Relaxed surfaces of Zr2TaSi2 (P4/mbm)

Miller indices refer to the conventional cell with roughly a = 6.9 Å, c = 3.7 Å. A slab's termination, or an adsorbate's site, needn't be the most stable one. Unless it was free, the lattice is the bulk crystal's, which may come from another functional.

A (001) slab (12 Si, 6 Ta and 12 Zr atoms), relaxed in RPBE with the first 14 atoms held:
30
Lattice="6.9113 0 0 0 6.9113 0 0 0 24.4254" pbc="T T F"
Zr 2.259 1.197 6.344
Zr 5.715 2.259 6.344
Zr 1.197 4.652 6.344
Zr 4.652 5.715 6.344
Si 4.322 0.866 8.13
Si 0.866 2.589 8.13
Si 6.045 4.322 8.13
Si 2.589 6.045 8.13
Ta 0 0 8.157
Ta 3.456 3.456 8.157
Zr 2.247 1.209 10.02
Zr 5.702 2.247 10.02
Zr 1.209 4.665 10.02
Zr 4.665 5.702 10.02
Ta 0 0 11.931
Si 4.322 0.866 11.896
Si 0.866 2.589 11.896
Ta 3.456 3.456 11.931
Si 6.045 4.322 11.896
Si 2.589 6.045 11.896
Zr 2.242 1.214 13.79
Zr 5.698 2.242 13.79
Zr 1.214 4.669 13.79
Zr 4.669 5.698 13.79
Ta 0 0 15.439
Ta 3.456 3.456 15.439
Si 4.323 0.867 15.719
Si 0.867 2.588 15.719
Si 6.044 4.323 15.719
Si 2.588 6.044 15.719

A (001) slab (12 Si, 6 Ta and 12 Zr atoms), relaxed in RPBE with the first 16 atoms held:
30
Lattice="6.9113 0 0 0 6.9113 0 0 0 24.4254" pbc="T T F"
Si 4.324 0.868 6.206
Si 0.868 2.588 6.206
Si 6.043 4.324 6.206
Si 2.588 6.043 6.206
Ta 0 0 6.474
Ta 3.456 3.456 6.474
Zr 2.244 1.212 8.135
Zr 5.699 2.244 8.135
Zr 1.212 4.668 8.135
Zr 4.668 5.699 8.135
Ta 0 0 10.02
Si 4.324 0.869 10.02
Si 0.869 2.587 10.02
Ta 3.456 3.456 10.02
Si 6.042 4.324 10.02
Si 2.587 6.042 10.02
Zr 2.249 1.207 11.903
Zr 5.705 2.249 11.903
Zr 1.207 4.662 11.903
Zr 4.662 5.705 11.903
Ta 0 0 13.766
Si 4.323 0.867 13.794
Si 0.867 2.588 13.794
Ta 3.456 3.456 13.766
Si 6.044 4.323 13.794
Si 2.588 6.044 13.794
Zr 2.259 1.197 15.577
Zr 5.715 2.259 15.577
Zr 1.197 4.652 15.577
Zr 4.652 5.715 15.577

A (001) slab with H added as an adsorbate (1 H, 12 Si, 6 Ta and 12 Zr atoms), relaxed in RPBE with the first 16 atoms held:
31
Lattice="6.9113 0 0 0 6.9113 0 0 0 24.4254" pbc="T T F"
Si 4.324 0.868 6.206
Si 0.868 2.588 6.206
Si 6.043 4.324 6.206
Si 2.588 6.043 6.206
Ta 0 0 6.474
Ta 3.456 3.456 6.474
Zr 2.244 1.212 8.135
Zr 5.699 2.244 8.135
Zr 1.212 4.668 8.135
Zr 4.668 5.699 8.135
Ta 0 0 10.02
Si 4.324 0.869 10.02
Si 0.869 2.587 10.02
Ta 3.456 3.456 10.02
Si 6.042 4.324 10.02
Si 2.587 6.042 10.02
Zr 2.252 1.217 11.904
Zr 5.704 2.248 11.909
Zr 1.2 4.655 11.897
Zr 4.673 5.707 11.904
Si 2.585 6.041 13.725
Ta 0 0.009 13.777
Si 4.32 0.865 13.816
Si 0.878 2.599 13.807
Ta 3.465 3.456 13.777
Si 6.055 4.333 13.807
Zr 2.212 1.106 15.588
Zr 5.732 2.277 15.576
Zr 1.243 4.699 15.58
Zr 4.562 5.668 15.588
H 2.708 6.163 16.652

A (001) slab with H added as an adsorbate (1 H, 12 Si, 6 Ta and 12 Zr atoms), relaxed in RPBE with the first 16 atoms held:
31
Lattice="6.9113 0 0 0 6.9113 0 0 0 24.4254" pbc="T T F"
Si 4.324 0.868 6.206
Si 0.868 2.588 6.206
Si 6.043 4.324 6.206
Si 2.588 6.043 6.206
Ta 0 0 6.474
Ta 3.456 3.456 6.474
Zr 2.244 1.212 8.135
Zr 5.699 2.244 8.135
Zr 1.212 4.668 8.135
Zr 4.668 5.699 8.135
Ta 0 0 10.02
Si 4.324 0.869 10.02
Si 0.869 2.587 10.02
Ta 3.456 3.456 10.02
Si 6.042 4.324 10.02
Si 2.587 6.042 10.02
Zr 2.248 1.208 11.901
Zr 5.707 2.252 11.903
Zr 1.204 4.66 11.903
Zr 4.663 5.704 11.901
Ta 0 0 13.78
Si 4.326 0.871 13.778
Si 0.872 2.583 13.799
Ta 3.456 3.456 13.78
Si 6.039 4.328 13.799
Si 2.585 6.041 13.778
Zr 2.293 1.163 15.566
Zr 5.724 2.268 15.597
Zr 1.187 4.643 15.597
Zr 4.618 5.748 15.566
H 0 3.456 16.822

A (001) slab with H added as an adsorbate (1 H, 12 Si, 6 Ta and 12 Zr atoms), relaxed in RPBE with the first 16 atoms held:
31
Lattice="6.9113 0 0 0 6.9113 0 0 0 24.4254" pbc="T T F"
Si 4.324 0.868 6.206
Si 0.868 2.588 6.206
Si 6.043 4.324 6.206
Si 2.588 6.043 6.206
Ta 0 0 6.474
Ta 3.456 3.456 6.474
Zr 2.244 1.212 8.135
Zr 5.699 2.244 8.135
Zr 1.212 4.668 8.135
Zr 4.668 5.699 8.135
Ta 0 0 10.02
Si 4.324 0.869 10.02
Si 0.869 2.587 10.02
Ta 3.456 3.456 10.02
Si 6.042 4.324 10.02
Si 2.587 6.042 10.02
Zr 2.249 1.204 11.9
Zr 5.707 2.253 11.902
Zr 1.204 4.661 11.904
Zr 4.661 5.705 11.905
Ta 6.904 0.001 13.784
Si 4.31 0.877 13.771
Si 0.868 2.585 13.783
Ta 3.454 3.461 13.784
Si 6.042 4.32 13.802
Si 2.578 6.047 13.802
Zr 2.298 1.234 15.577
Zr 5.711 2.244 15.57
Zr 1.225 4.6 15.578
Zr 4.649 5.742 15.572
H 6.633 0.089 15.741

A (001) slab with OH added as an adsorbate (1 H, 1 O, 12 Si, 6 Ta and 12 Zr atoms), relaxed in RPBE with the first 16 atoms held:
32
Lattice="6.9113 0 0 0 6.9113 0 0 0 24.4254" pbc="T T F"
Si 4.324 0.868 6.206
Si 0.868 2.588 6.206
Si 6.043 4.324 6.206
Si 2.588 6.043 6.206
Ta 0 0 6.474
Ta 3.456 3.456 6.474
Zr 2.244 1.212 8.135
Zr 5.699 2.244 8.135
Zr 1.212 4.668 8.135
Zr 4.668 5.699 8.135
Ta 0 0 10.02
Si 4.324 0.869 10.02
Si 0.869 2.587 10.02
Ta 3.456 3.456 10.02
Si 6.042 4.324 10.02
Si 2.587 6.042 10.02
Zr 2.248 1.208 11.91
Zr 5.709 2.238 11.903
Zr 1.218 4.658 11.904
Zr 4.655 5.712 11.894
Si 6.039 4.328 13.719
Si 4.336 0.857 13.797
Si 0.862 2.594 13.829
Ta 3.457 3.444 13.778
Si 2.598 6.031 13.798
Ta 0.012 6.91 13.778
Zr 2.29 1.168 15.571
Zr 5.645 2.357 15.6
Zr 1.098 4.722 15.6
Zr 4.692 5.677 15.593
O 6.101 4.268 16.902
H 6.098 4.272 17.874

A (001) slab with OH added as an adsorbate (1 H, 1 O, 12 Si, 6 Ta and 12 Zr atoms), relaxed in RPBE with the first 16 atoms held:
32
Lattice="6.9113 0 0 0 6.9113 0 0 0 24.4254" pbc="T T F"
Si 4.324 0.868 6.206
Si 0.868 2.588 6.206
Si 6.043 4.324 6.206
Si 2.588 6.043 6.206
Ta 0 0 6.474
Ta 3.456 3.456 6.474
Zr 2.244 1.212 8.135
Zr 5.699 2.244 8.135
Zr 1.212 4.668 8.135
Zr 4.668 5.699 8.135
Ta 0 0 10.02
Si 4.324 0.869 10.02
Si 0.869 2.587 10.02
Ta 3.456 3.456 10.02
Si 6.042 4.324 10.02
Si 2.587 6.042 10.02
Zr 2.247 1.209 11.899
Zr 5.71 2.254 11.908
Zr 1.201 4.657 11.908
Zr 4.664 5.702 11.899
Ta 0 0 13.8
Si 4.329 0.873 13.761
Si 0.874 2.582 13.802
Ta 3.456 3.456 13.8
Si 6.037 4.33 13.802
Si 2.583 6.038 13.761
Zr 2.321 1.135 15.562
Zr 5.712 2.257 15.61
Zr 1.199 4.655 15.61
Zr 4.591 5.776 15.562
O 0 3.456 17.077
H 0 3.456 18.046
